Relaxed structures from a DFT study of an adatom of Al on free-standing monolayer GaSe

They can include metastable forms and reference structures, such as a clean host or a free molecule. Learned potentials proposed many of the starting structures, and made any amorphous part.

A slab (AlGa72Se72, net moment 1 μB), relaxed in HSE06:
145
Lattice="22.6561 0 0 -11.328 19.6207 0 0 0 21" pbc="T T F"
Se 3.829 2.135 7.06
Se 5.66 5.448 7.138
Se 1.876 5.518 7.06
Se 0.059 2.214 7.151
Se 7.57 2.175 7.15
Se 11.339 2.177 7.162
Se 15.115 2.179 7.18
Se 18.915 2.195 7.225
Se -1.888 5.44 7.202
Se 9.443 5.449 7.154
Se 13.219 5.449 7.176
Se 16.993 5.451 7.184
Se -3.778 8.715 7.183
Se -0.009 8.732 7.167
Se 3.781 8.738 7.15
Se 7.553 8.723 7.154
Se 11.33 8.721 7.169
Se 15.104 8.719 7.182
Se -5.667 11.989 7.184
Se -1.893 11.992 7.175
Se 1.886 11.998 7.164
Se 5.667 12.001 7.162
Se 9.441 11.994 7.175
Se 13.215 11.991 7.182
Se -7.557 15.262 7.183
Se -3.777 15.255 7.175
Se -0.001 15.26 7.172
Se 3.777 15.263 7.174
Se 7.557 15.271 7.18
Se 11.329 15.261 7.184
Se -9.448 18.536 7.202
Se -5.658 18.517 7.167
Se -1.883 18.525 7.164
Se 1.891 18.53 7.175
Se 5.66 18.528 7.164
Se 9.471 18.553 7.225
Ga 3.791 0.019 8.308
Ga 7.555 0.001 8.311
Ga 11.325 0 8.32
Ga 2.018 3.345 8.273
Ga 5.649 3.255 8.278
Ga 9.443 3.268 8.309
Ga 13.215 3.268 8.324
Ga 16.999 3.274 8.33
Ga -3.774 6.538 8.34
Ga 0.024 6.544 8.309
Ga 3.756 6.535 8.278
Ga 7.543 6.535 8.298
Ga 11.321 6.539 8.318
Ga 15.101 6.54 8.334
Ga -5.663 9.808 8.335
Ga -1.887 9.813 8.33
Ga 1.89 9.812 8.311
Ga 5.664 9.813 8.309
Ga 9.435 9.805 8.318
Ga 13.213 9.808 8.33
Ga -7.554 13.082 8.335
Ga -3.776 13.08 8.332
Ga -0.001 13.079 8.324
Ga 3.775 13.078 8.32
Ga 7.55 13.081 8.324
Ga 11.327 13.078 8.334
Ga -5.661 16.349 8.33
Ga -1.89 16.35 8.324
Ga 1.885 16.349 8.325
Ga -9.441 16.353 8.34
Ga 5.662 16.351 8.326
Ga 9.447 16.354 8.331
Ga 3.776 19.619 8.326
Ga 7.544 19.616 8.309
Ga 0.038 0.081 8.352
Ga -1.799 3.262 8.352
Ga 1.83 3.237 10.74
Ga 5.624 3.262 10.736
Ga 3.749 6.509 10.736
Ga 3.782 0.032 10.769
Ga 7.548 0.006 10.767
Ga 11.315 0 10.776
Ga 0.016 0.053 10.813
Ga -1.835 3.257 10.813
Ga 9.427 3.268 10.764
Ga 13.19 3.269 10.78
Ga 16.909 3.299 10.787
Ga 0.031 6.529 10.769
Ga 7.539 6.532 10.753
Ga 11.314 6.538 10.774
Ga 15.091 6.545 10.791
Ga 18.88 6.535 10.794
Ga -5.664 9.808 10.792
Ga -1.885 9.806 10.785
Ga 1.892 9.804 10.768
Ga 5.656 9.799 10.765
Ga 9.431 9.799 10.774
Ga 13.21 9.807 10.786
Ga -7.554 13.082 10.792
Ga -3.776 13.08 10.788
Ga -0.003 13.075 10.781
Ga 3.77 13.069 10.777
Ga 7.538 13.058 10.78
Ga 11.326 13.067 10.791
Ga 1.878 16.344 10.78
Ga 5.649 16.336 10.784
Ga 9.424 16.264 10.787
Ga -5.666 16.355 10.785
Ga -1.894 16.351 10.781
Ga 13.212 16.353 10.794
Ga 3.756 19.615 10.784
Ga 7.494 19.587 10.753
Se 3.768 2.193 11.923
Se 7.538 2.188 11.904
Se 11.311 2.179 11.931
Se 15.069 2.173 11.949
Se 18.845 2.171 11.895
Se -1.875 5.449 11.932
Se 1.895 5.436 11.923
Se 5.649 5.442 11.888
Se 9.426 5.448 11.918
Se 13.202 5.449 11.934
Se -3.775 8.716 11.944
Se 0.006 8.714 11.924
Se 3.776 8.704 11.904
Se 7.544 8.709 11.918
Se 11.32 8.715 11.932
Se 15.098 8.721 11.944
Se -5.666 11.989 11.942
Se -1.889 11.987 11.939
Se 1.885 11.983 11.929
Se 5.655 11.976 11.931
Se 9.432 11.979 11.934
Se 13.214 11.985 11.944
Se 7.528 15.233 11.949
Se -7.556 15.263 11.944
Se -3.779 15.261 11.939
Se -0.006 15.257 11.934
Se 3.766 15.251 11.934
Se -9.434 18.542 11.932
Se -5.666 18.538 11.923
Se -1.896 18.532 11.929
Se 1.874 18.526 11.934
Se 9.415 18.505 11.895
Se 16.981 5.455 11.957
Se 11.327 15.248 11.957
Se 5.641 18.517 11.952
Se -0.191 2.07 12.205
Al 20.525 0.949 13.94

A slab (AlGa72Se72, charge -1), relaxed in r2SCAN+rVV10:
145
Lattice="22.5035 0 0 -11.2517 19.4886 0 0 0 21" pbc="T T F"
Se 18.74 2.281 7.043
Se 5.542 18.359 7.023
Se 16.852 5.475 7.144
Se 7.461 2.15 7.246
Se 11.219 2.161 7.187
Se 14.981 2.172 7.151
Se -1.878 5.437 7.202
Se 5.593 5.386 7.247
Se 9.343 5.403 7.21
Se 13.099 5.422 7.165
Se 3.739 8.637 7.242
Se 7.481 8.645 7.23
Se -3.749 8.693 7.186
Se 0.008 8.664 7.22
Se 11.23 8.664 7.202
Se 14.985 8.696 7.166
Se -5.626 11.929 7.207
Se -1.863 11.919 7.209
Se 1.889 11.908 7.226
Se 5.631 11.902 7.235
Se 9.364 11.903 7.22
Se 13.118 11.935 7.203
Se 3.763 15.145 7.209
Se -7.494 15.16 7.203
Se -3.749 15.166 7.231
Se 0.007 15.157 7.206
Se -5.648 18.397 7.242
Se -1.889 18.405 7.22
Se 1.855 18.406 7.19
Se 9.293 18.411 7.202
Se -0.056 2.1 7.314
Se 3.708 2.133 7.272
Se 1.849 5.37 7.262
Se 7.556 15.17 7.327
Se 11.193 15.2 7.358
Se -9.44 18.421 7.387
Ga 18.576 0.1 8.217
Ga 13.113 3.247 8.319
Ga 16.876 3.284 8.269
Ga -3.765 6.518 8.331
Ga 11.232 6.489 8.347
Ga 14.977 6.523 8.314
Ga 13.114 9.76 8.344
Ga 16.868 9.755 8.342
Ga 5.627 16.284 8.347
Ga 3.78 19.474 8.299
Ga 11.251 0 8.361
Ga 1.813 3.192 8.433
Ga 5.578 3.221 8.417
Ga 9.354 3.235 8.371
Ga 20.57 3.258 8.375
Ga -0.019 6.496 8.388
Ga 3.717 6.466 8.408
Ga 7.473 6.477 8.386
Ga 1.874 9.745 8.389
Ga 5.612 9.734 8.393
Ga 9.36 9.74 8.377
Ga -1.872 9.752 8.364
Ga -7.505 13.007 8.372
Ga -3.742 12.995 8.37
Ga 0.012 12.999 8.374
Ga 3.762 12.998 8.388
Ga 7.504 12.982 8.412
Ga 11.235 12.984 8.389
Ga -9.354 16.213 8.42
Ga -5.635 16.236 8.398
Ga -1.862 16.241 8.376
Ga 1.889 16.244 8.355
Ga -3.767 19.468 8.397
Ga -7.507 19.469 8.467
Ga 9.345 16.385 8.552
Ga 11.105 19.425 8.594
Ga 18.92 0.252 10.604
Ga 13.118 3.241 10.747
Ga 16.846 3.316 10.702
Ga 14.976 6.523 10.743
Ga 3.901 19.482 10.736
Ga 11.311 0 10.79
Ga 5.574 3.215 10.85
Ga 9.362 3.231 10.802
Ga 20.545 3.338 10.822
Ga -0.016 6.505 10.818
Ga 3.706 6.453 10.839
Ga 7.474 6.47 10.817
Ga 11.238 6.479 10.778
Ga 18.724 6.539 10.763
Ga 5.61 9.727 10.825
Ga 9.364 9.722 10.809
Ga 13.132 9.726 10.774
Ga -5.632 9.752 10.773
Ga -1.867 9.754 10.796
Ga 1.881 9.756 10.819
Ga 11.286 12.878 10.808
Ga -7.483 12.99 10.809
Ga -3.727 12.989 10.799
Ga 0.026 13.005 10.805
Ga 3.784 13.019 10.819
Ga 7.517 12.969 10.836
Ga -9.295 16.204 10.829
Ga -5.603 16.224 10.838
Ga -1.835 16.241 10.806
Ga 1.922 16.256 10.786
Ga 5.698 16.312 10.783
Ga -3.718 19.464 10.83
Ga 21.403 0.09 10.851
Ga 1.771 3.138 10.86
Ga -7.435 19.439 10.898
Ga 9.453 16.308 11.038
Se -9.417 18.409 11.797
Se 11.26 2.168 11.942
Se 15.009 2.177 11.868
Se 18.638 2.305 11.944
Se 13.124 5.407 11.914
Se 16.834 5.467 11.899
Se 11.256 8.64 11.939
Se -3.762 8.691 11.939
Se 14.999 8.661 11.932
Se -5.606 11.901 11.949
Se 3.807 15.204 11.944
Se 1.974 18.431 11.911
Se 5.846 18.493 11.87
Se -0.174 2.143 11.985
Se 3.709 2.133 12.029
Se 7.494 2.151 11.974
Se 1.823 5.362 11.981
Se 5.604 5.393 11.991
Se 9.369 5.4 11.956
Se -1.924 5.503 11.97
Se 3.733 8.638 11.981
Se 7.491 8.637 11.973
Se 0.002 8.68 11.971
Se -1.851 11.916 11.96
Se 1.899 11.93 11.97
Se 5.627 11.89 11.987
Se 9.387 11.867 11.996
Se 13.17 11.853 11.972
Se 11.344 15.02 11.962
Se -7.445 15.114 12.022
Se -3.705 15.146 11.964
Se 7.496 15.126 11.981
Se 0.046 15.171 11.959
Se -5.544 18.369 12.034
Se -1.809 18.405 11.965
Se 9.783 18.026 12.731
Al 11.991 17.296 13.977

A slab (AlGa72Se72, charge -1), relaxed in r2SCAN+rVV10:
145
Lattice="22.5035 0 0 -11.2517 19.4886 0 0 0 21" pbc="T T F"
Se 18.753 2.314 7.251
Se -0.008 2.172 7.425
Se 3.747 2.161 7.421
Se 7.501 2.161 7.424
Se 11.255 2.161 7.422
Se 15.01 2.172 7.424
Se -1.862 5.447 7.423
Se 1.879 5.417 7.41
Se 5.627 5.411 7.421
Se 9.375 5.411 7.421
Se 13.124 5.417 7.411
Se 16.865 5.446 7.425
Se -3.751 8.681 7.415
Se 0.005 8.682 7.411
Se 3.752 8.665 7.426
Se 7.501 8.664 7.432
Se 11.25 8.664 7.427
Se 14.997 8.682 7.41
Se -5.628 11.919 7.429
Se -1.873 11.92 7.429
Se 1.883 11.918 7.44
Se 13.12 11.917 7.441
Se -7.505 15.161 7.443
Se -3.75 15.16 7.428
Se 0.005 15.161 7.443
Se 3.759 15.158 7.435
Se 11.247 15.156 7.43
Se -9.372 18.395 7.443
Se -5.625 18.403 7.425
Se -1.876 18.402 7.425
Se 1.87 18.395 7.442
Se 5.622 18.407 7.386
Se 9.381 18.406 7.385
Se 5.625 11.914 7.453
Se 9.377 11.914 7.453
Se 7.502 15.156 7.489
Ga 18.754 0.208 8.567
Ga 1.866 3.249 8.573
Ga 5.621 3.243 8.578
Ga 9.381 3.243 8.578
Ga 13.137 3.249 8.573
Ga 16.912 3.259 8.559
Ga 20.594 3.26 8.558
Ga -3.75 6.515 8.575
Ga 0.013 6.519 8.572
Ga 3.748 6.495 8.577
Ga 7.501 6.495 8.581
Ga 11.255 6.494 8.577
Ga 14.99 6.519 8.573
Ga 5.624 9.746 8.593
Ga 9.379 9.746 8.594
Ga -5.629 9.751 8.58
Ga -1.873 9.751 8.58
Ga 1.875 9.751 8.584
Ga 13.127 9.75 8.585
Ga -7.505 12.996 8.594
Ga -3.751 12.997 8.588
Ga 0.004 12.997 8.594
Ga 3.752 13.02 8.606
Ga 7.501 12.991 8.623
Ga 11.25 13.02 8.606
Ga -5.627 16.24 8.59
Ga -1.874 16.24 8.59
Ga 1.902 16.226 8.601
Ga 13.1 16.225 8.601
Ga 5.664 16.305 8.64
Ga 9.345 16.302 8.636
Ga -7.504 19.482 8.586
Ga -3.751 19.481 8.584
Ga 0.002 19.482 8.586
Ga 3.784 19.473 8.561
Ga 11.217 19.473 8.562
Ga 7.504 18.2 10.464
Ga 15.016 0.002 10.996
Ga 22.488 0.002 10.998
Ga 1.869 3.249 11.003
Ga 5.621 3.241 11.009
Ga 9.381 3.241 11.01
Ga 13.135 3.248 11.003
Ga 16.925 3.212 11.005
Ga 20.582 3.214 11.003
Ga -3.75 6.496 11.004
Ga 0.003 6.507 10.998
Ga 3.745 6.488 11.008
Ga 7.501 6.489 11.012
Ga 11.258 6.487 11.008
Ga 15 6.507 10.999
Ga -5.626 9.743 11.013
Ga -1.876 9.743 11.013
Ga 1.867 9.736 11.014
Ga 5.619 9.731 11.024
Ga 9.383 9.731 11.024
Ga 13.135 9.736 11.015
Ga -7.501 12.991 11.025
Ga -3.751 12.993 11.019
Ga -0.001 12.991 11.025
Ga 3.734 12.988 11.041
Ga 11.267 12.992 11.041
Ga -5.624 16.239 11.021
Ga -1.878 16.238 11.021
Ga 1.892 16.222 11.038
Ga 13.107 16.221 11.038
Ga -7.502 19.48 11.015
Ga -3.75 19.481 11.015
Ga 0.001 19.479 11.015
Ga 7.501 12.949 11.052
Ga 5.615 16.167 11.063
Ga 9.38 16.172 11.061
Se -0.007 2.171 12.149
Se -1.859 5.421 12.132
Se 16.862 5.421 12.131
Se 3.746 2.164 12.167
Se 7.501 2.163 12.167
Se 11.257 2.164 12.167
Se 15.01 2.17 12.151
Se 1.872 5.412 12.165
Se 5.624 5.406 12.167
Se 9.378 5.406 12.167
Se 13.131 5.412 12.166
Se 3.742 8.646 12.174
Se 7.501 8.647 12.178
Se 11.26 8.646 12.174
Se -3.751 8.663 12.169
Se -0.003 8.662 12.175
Se 15.006 8.662 12.176
Se -5.622 11.907 12.177
Se -1.879 11.907 12.177
Se 1.861 11.886 12.185
Se 5.609 11.88 12.196
Se 9.393 11.88 12.195
Se 13.141 11.887 12.184
Se 7.5 15.089 12.232
Se -7.492 15.157 12.181
Se -3.751 15.156 12.181
Se -0.01 15.157 12.182
Se -9.376 18.408 12.164
Se -5.623 18.405 12.18
Se -1.878 18.405 12.18
Se 1.876 18.408 12.164
Se 5.555 18.369 12.238
Se 9.45 18.37 12.246
Se 18.755 2.32 12.299
Se 3.695 15.1 12.26
Se 11.303 15.103 12.26
Al 18.752 0.131 13.749

A slab (AlGa72Se72, charge -1), relaxed in HSE06:
145
Lattice="22.6561 0 0 -11.328 19.6207 0 0 0 21" pbc="T T F"
Se 18.866 2.296 7.016
Se 5.585 18.486 7.006
Se 15.082 2.187 7.122
Se 13.188 5.459 7.136
Se 16.968 5.512 7.114
Se 15.088 8.755 7.136
Se 7.51 2.164 7.222
Se 11.295 2.175 7.161
Se 1.863 5.404 7.239
Se 5.631 5.42 7.224
Se 9.406 5.438 7.184
Se -1.89 5.472 7.175
Se 0.01 8.722 7.193
Se 3.767 8.694 7.217
Se 7.533 8.704 7.204
Se 11.307 8.723 7.173
Se -3.772 8.752 7.155
Se -5.661 12.011 7.178
Se -1.873 12.001 7.182
Se 1.905 11.989 7.2
Se 5.672 11.983 7.211
Se 9.43 11.985 7.198
Se 13.209 12.015 7.176
Se 3.792 15.249 7.185
Se -7.543 15.265 7.184
Se -3.773 15.269 7.205
Se 0.009 15.261 7.181
Se -5.688 18.522 7.225
Se -1.901 18.53 7.195
Se 1.871 18.531 7.165
Se 9.358 18.533 7.187
Se -0.056 2.113 7.293
Se 3.732 2.143 7.26
Se 7.61 15.276 7.305
Se 11.273 15.302 7.332
Se -9.507 18.547 7.377
Ga 18.707 0.103 8.195
Ga 16.99 3.306 8.233
Ga 11.328 -0.001 8.328
Ga 9.417 3.256 8.338
Ga 13.202 3.27 8.283
Ga 20.708 3.279 8.344
Ga 11.308 6.533 8.312
Ga -3.79 6.562 8.295
Ga 15.08 6.567 8.277
Ga -5.671 9.822 8.305
Ga -1.883 9.818 8.329
Ga 9.425 9.805 8.344
Ga 13.204 9.824 8.308
Ga -7.553 13.093 8.339
Ga -3.765 13.083 8.336
Ga 0.015 13.087 8.34
Ga -1.873 16.351 8.344
Ga 1.905 16.355 8.325
Ga 5.669 16.394 8.321
Ga 3.806 19.61 8.268
Ga 1.823 3.213 8.408
Ga 5.617 3.241 8.39
Ga -0.017 6.54 8.355
Ga 3.743 6.509 8.378
Ga 7.524 6.52 8.354
Ga 1.888 9.811 8.356
Ga 5.652 9.8 8.361
Ga 3.79 13.087 8.356
Ga 7.557 13.072 8.383
Ga 11.316 13.073 8.357
Ga -9.418 16.322 8.396
Ga -5.669 16.346 8.371
Ga -3.791 19.6 8.368
Ga 9.414 16.49 8.525
Ga -7.559 19.597 8.452
Ga 11.177 19.559 8.573
Ga 19.053 0.259 10.608
Ga 15.254 -0.002 10.73
Ga 13.208 3.264 10.737
Ga 16.957 3.341 10.692
Ga 15.078 6.567 10.73
Ga 11.388 0 10.782
Ga 5.613 3.235 10.847
Ga 9.427 3.253 10.794
Ga 20.679 3.357 10.816
Ga -0.016 6.549 10.81
Ga 3.733 6.497 10.834
Ga 7.526 6.514 10.81
Ga 11.314 6.523 10.768
Ga 18.851 6.583 10.752
Ga -5.667 9.817 10.761
Ga -1.879 9.82 10.786
Ga 1.894 9.821 10.811
Ga 5.65 9.794 10.818
Ga 9.429 9.787 10.801
Ga 13.223 9.789 10.763
Ga 11.368 12.961 10.802
Ga -7.528 13.072 10.8
Ga -3.749 13.076 10.791
Ga 0.029 13.093 10.797
Ga 3.81 13.107 10.812
Ga 7.568 13.059 10.831
Ga -9.352 16.315 10.829
Ga -5.635 16.333 10.835
Ga -1.845 16.351 10.8
Ga 1.938 16.367 10.78
Ga 5.739 16.425 10.781
Ga -3.741 19.596 10.825
Ga 21.559 0.089 10.863
Ga 1.781 3.161 10.86
Ga -7.487 19.562 10.908
Ga 9.526 16.407 11.036
Se -9.462 18.516 11.822
Se 11.338 2.183 11.926
Se 15.109 2.195 11.854
Se 18.757 2.33 11.934
Se 9.434 5.437 11.941
Se 13.213 5.445 11.896
Se 16.947 5.507 11.881
Se -3.786 8.749 11.921
Se 11.334 8.697 11.924
Se 15.103 8.719 11.914
Se -5.639 11.977 11.933
Se -1.861 11.995 11.944
Se 0.049 15.273 11.945
Se 3.834 15.306 11.932
Se 1.987 18.557 11.897
Se 5.878 18.623 11.859
Se 3.735 2.148 12.02
Se -0.182 2.167 11.981
Se 7.548 2.165 11.964
Se 1.836 5.402 11.969
Se 5.643 5.43 11.979
Se -1.939 5.54 11.952
Se 0.002 8.739 11.955
Se 3.76 8.698 11.967
Se 7.543 8.695 11.959
Se 9.453 11.945 11.98
Se 13.264 11.928 11.957
Se 1.913 12.009 11.955
Se 5.666 11.971 11.975
Se 11.43 15.115 11.952
Se -7.488 15.209 12.007
Se -3.725 15.245 11.953
Se 7.549 15.229 11.972
Se -5.573 18.491 12.027
Se -1.819 18.529 11.952
Se 9.884 18.126 12.725
Al 12.074 17.362 13.994

A slab (AlGa72Se72, charge -1), relaxed in HSE06:
145
Lattice="22.6561 0 0 -11.328 19.6207 0 0 0 21" pbc="T T F"
Se 18.88 2.348 7.231
Se -0.01 2.19 7.419
Se 3.773 2.178 7.413
Se 7.552 2.177 7.416
Se 11.331 2.177 7.414
Se 15.114 2.19 7.419
Se 5.666 5.45 7.414
Se 9.439 5.45 7.414
Se -1.874 5.487 7.417
Se 1.892 5.456 7.404
Se 13.213 5.455 7.405
Se 16.979 5.486 7.418
Se -3.776 8.742 7.408
Se 0.005 8.742 7.403
Se 3.778 8.725 7.419
Se 7.552 8.724 7.424
Se 11.327 8.724 7.419
Se 15.099 8.742 7.404
Se -5.666 12.001 7.421
Se -1.886 12.002 7.421
Se 1.895 11.999 7.431
Se 5.663 11.996 7.445
Se 9.441 11.995 7.445
Se 13.209 11.999 7.431
Se -7.556 15.265 7.434
Se -3.775 15.264 7.42
Se 0.005 15.265 7.434
Se 3.786 15.262 7.43
Se 11.321 15.261 7.428
Se -9.434 18.522 7.434
Se -5.662 18.529 7.416
Se -1.889 18.529 7.416
Se 1.883 18.522 7.434
Se 5.652 18.529 7.375
Se 9.452 18.529 7.374
Se 7.553 15.259 7.48
Ga 18.88 0.223 8.532
Ga 17.027 3.286 8.549
Ga 20.733 3.287 8.548
Ga 3.809 19.606 8.548
Ga 11.295 19.606 8.548
Ga 1.879 3.272 8.56
Ga 5.659 3.266 8.564
Ga 9.445 3.266 8.564
Ga 13.226 3.272 8.56
Ga 3.774 6.54 8.563
Ga 7.552 6.54 8.567
Ga 11.331 6.54 8.564
Ga -3.776 6.561 8.563
Ga 0.013 6.565 8.56
Ga 15.091 6.565 8.56
Ga -5.667 9.819 8.566
Ga -1.885 9.819 8.566
Ga 1.889 9.819 8.57
Ga 5.663 9.814 8.579
Ga 9.442 9.814 8.579
Ga 13.216 9.819 8.57
Ga -7.556 13.086 8.579
Ga -3.776 13.087 8.573
Ga 0.005 13.086 8.579
Ga 3.777 13.109 8.591
Ga 7.553 13.08 8.609
Ga 11.328 13.109 8.591
Ga 1.916 16.338 8.587
Ga 13.189 16.337 8.586
Ga -5.665 16.352 8.574
Ga -1.886 16.352 8.575
Ga 5.708 16.418 8.628
Ga 9.399 16.418 8.626
Ga -7.554 19.616 8.571
Ga -3.776 19.615 8.569
Ga 0.003 19.616 8.572
Ga 7.553 18.328 10.447
Ga 15.116 0 11.008
Ga 22.646 0.001 11.008
Ga 17.042 3.238 11.021
Ga 20.719 3.238 11.02
Ga 1.882 3.272 11.014
Ga 5.66 3.264 11.02
Ga 9.445 3.264 11.02
Ga 13.223 3.271 11.015
Ga -3.776 6.54 11.017
Ga 3.771 6.533 11.019
Ga 7.552 6.534 11.023
Ga 11.334 6.533 11.02
Ga 0.002 6.553 11.011
Ga 15.102 6.553 11.011
Ga -5.663 9.81 11.024
Ga -1.889 9.81 11.024
Ga 1.88 9.803 11.025
Ga 5.658 9.798 11.034
Ga 9.447 9.797 11.034
Ga 13.224 9.803 11.025
Ga -7.55 13.079 11.035
Ga -3.776 13.082 11.029
Ga -0.002 13.079 11.035
Ga -5.662 16.349 11.03
Ga -1.89 16.349 11.03
Ga 1.903 16.332 11.048
Ga 13.201 16.331 11.047
Ga -7.55 19.613 11.025
Ga -3.776 19.614 11.025
Ga 0 19.612 11.025
Ga 7.552 13.038 11.063
Ga 3.758 13.075 11.051
Ga 11.345 13.077 11.051
Ga 5.647 16.273 11.077
Ga 9.453 16.278 11.076
Se -1.871 5.462 12.139
Se 16.975 5.462 12.139
Se -0.006 2.186 12.152
Se 3.772 2.179 12.171
Se 7.552 2.178 12.171
Se 11.333 2.179 12.171
Se 15.111 2.185 12.153
Se 5.663 5.444 12.172
Se 9.442 5.444 12.172
Se 13.22 5.449 12.17
Se 1.885 5.45 12.169
Se -3.776 8.723 12.173
Se -0.003 8.722 12.18
Se 3.768 8.706 12.178
Se 7.552 8.707 12.182
Se 11.337 8.706 12.178
Se 15.107 8.722 12.18
Se -5.659 11.988 12.18
Se -1.893 11.988 12.18
Se 1.872 11.967 12.189
Se 5.647 11.961 12.2
Se 9.457 11.96 12.2
Se 13.232 11.968 12.189
Se 7.552 15.194 12.234
Se -7.54 15.258 12.185
Se -3.776 15.259 12.184
Se -0.012 15.258 12.186
Se -9.435 18.533 12.168
Se -5.659 18.53 12.183
Se -1.892 18.53 12.183
Se 1.884 18.533 12.169
Se 5.588 18.487 12.236
Se 9.519 18.49 12.239
Se 18.881 2.355 12.321
Se 3.716 15.2 12.265
Se 11.386 15.202 12.264
Al 18.88 0.128 13.769

A slab (AlGa72Se72, charge -2, net moment 3 μB), relaxed in r2SCAN+rVV10:
145
Lattice="22.5035 0 0 -11.2517 19.4886 0 0 0 21" pbc="T T F"
Se 3.772 2.108 6.998
Se 14.979 2.108 6.998
Se 9.375 5.406 7.047
Se 1.836 5.461 6.998
Se 16.915 5.461 6.999
Se 7.494 8.664 7.046
Se 11.256 8.664 7.046
Se 7.439 15.166 6.998
Se 11.311 15.166 6.998
Se 7.5 2.154 7.065
Se 11.25 2.154 7.065
Se 5.606 5.402 7.056
Se 13.144 5.402 7.057
Se -3.738 8.657 7.101
Se -0.015 8.657 7.1
Se 3.741 8.667 7.065
Se 15.01 8.667 7.065
Se -5.619 11.914 7.083
Se -1.876 11.912 7.095
Se 1.866 11.914 7.083
Se 5.615 11.914 7.065
Se 9.375 11.93 7.056
Se 13.135 11.914 7.065
Se -7.499 15.171 7.1
Se -3.749 15.156 7.095
Se -0.004 15.156 7.095
Se 3.746 15.171 7.1
Se -5.637 18.395 7.1
Se -1.876 18.396 7.083
Se 1.884 18.395 7.1
Se 0.005 2.169 7.208
Se 18.745 2.169 7.209
Se -1.876 5.366 7.185
Se -9.418 18.429 7.185
Se 5.666 18.429 7.185
Se 9.375 18.398 7.208
Ga 5.584 3.221 8.204
Ga 9.375 3.238 8.215
Ga 13.167 3.221 8.204
Ga 3.706 6.473 8.204
Ga 7.491 6.49 8.198
Ga 11.26 6.49 8.198
Ga 15.044 6.473 8.204
Ga -5.622 9.741 8.236
Ga 1.869 9.741 8.236
Ga 5.617 9.748 8.215
Ga 13.134 9.748 8.215
Ga 9.375 9.754 8.198
Ga -7.502 12.998 8.236
Ga 3.749 12.997 8.236
Ga 7.498 13.04 8.204
Ga 11.253 13.04 8.204
Ga -3.756 19.484 8.236
Ga 0.004 19.485 8.236
Ga 3.743 0.017 8.266
Ga 15.008 0.017 8.266
Ga 1.977 3.307 8.257
Ga 16.772 3.308 8.257
Ga 0.011 6.481 8.266
Ga 18.74 6.481 8.266
Ga -1.876 9.749 8.261
Ga -3.751 12.992 8.252
Ga -0.002 12.992 8.252
Ga 9.375 16.12 8.256
Ga -5.622 16.237 8.26
Ga -1.876 16.239 8.252
Ga 1.87 16.237 8.26
Ga 5.643 16.237 8.266
Ga 13.107 16.237 8.266
Ga 18.785 0.019 8.402
Ga 22.469 0.019 8.402
Ga 20.627 3.209 8.403
Ga 5.572 3.234 10.636
Ga 9.376 3.24 10.644
Ga 13.179 3.234 10.636
Ga 3.712 6.457 10.636
Ga 7.494 6.492 10.629
Ga 11.256 6.492 10.629
Ga 15.039 6.457 10.636
Ga 5.618 9.747 10.644
Ga 9.375 9.75 10.629
Ga 13.132 9.747 10.644
Ga 7.515 13.044 10.636
Ga 11.236 13.044 10.636
Ga 3.741 0.026 10.7
Ga 7.497 0.003 10.668
Ga 11.254 0.003 10.668
Ga 15.01 0.027 10.7
Ga 1.798 3.203 10.692
Ga 16.953 3.205 10.692
Ga 0.018 6.474 10.7
Ga 18.733 6.474 10.7
Ga -1.876 9.74 10.689
Ga 1.875 9.739 10.668
Ga 16.875 9.739 10.668
Ga -3.754 12.99 10.684
Ga 0.001 12.99 10.684
Ga 3.754 12.993 10.668
Ga 14.997 12.993 10.668
Ga -5.63 16.242 10.689
Ga -1.876 16.243 10.684
Ga 1.877 16.242 10.689
Ga 5.653 16.234 10.7
Ga 13.098 16.234 10.7
Ga 9.376 16.327 10.691
Ga 18.793 0.022 10.853
Ga 22.462 0.022 10.852
Ga 20.627 3.2 10.853
Se 7.492 2.177 11.797
Se 11.259 2.177 11.797
Se 5.621 5.411 11.78
Se 9.375 5.418 11.788
Se 13.129 5.411 11.779
Se 3.756 8.648 11.797
Se 14.994 8.648 11.798
Se -3.759 8.667 11.838
Se 0.006 8.666 11.839
Se 7.504 8.659 11.788
Se 11.247 8.659 11.788
Se -5.633 11.906 11.83
Se -1.876 11.913 11.844
Se 1.88 11.905 11.83
Se 5.64 11.91 11.797
Se 9.375 11.913 11.779
Se 13.111 11.91 11.798
Se -7.501 15.148 11.838
Se 3.749 15.148 11.838
Se -3.749 15.156 11.844
Se -0.004 15.156 11.844
Se -5.619 18.409 11.838
Se -1.876 18.413 11.83
Se 1.866 18.409 11.838
Se 3.752 2.177 11.86
Se 15 2.178 11.86
Se -1.876 5.441 11.876
Se 1.886 5.408 11.86
Se 16.864 5.409 11.861
Se 7.51 15.149 11.86
Se 11.241 15.149 11.86
Se -9.354 18.391 11.875
Se 5.601 18.391 11.875
Se -0.067 2.127 12.164
Se 18.817 2.126 12.164
Se 9.375 18.481 12.164
Al 20.625 1.083 14.002
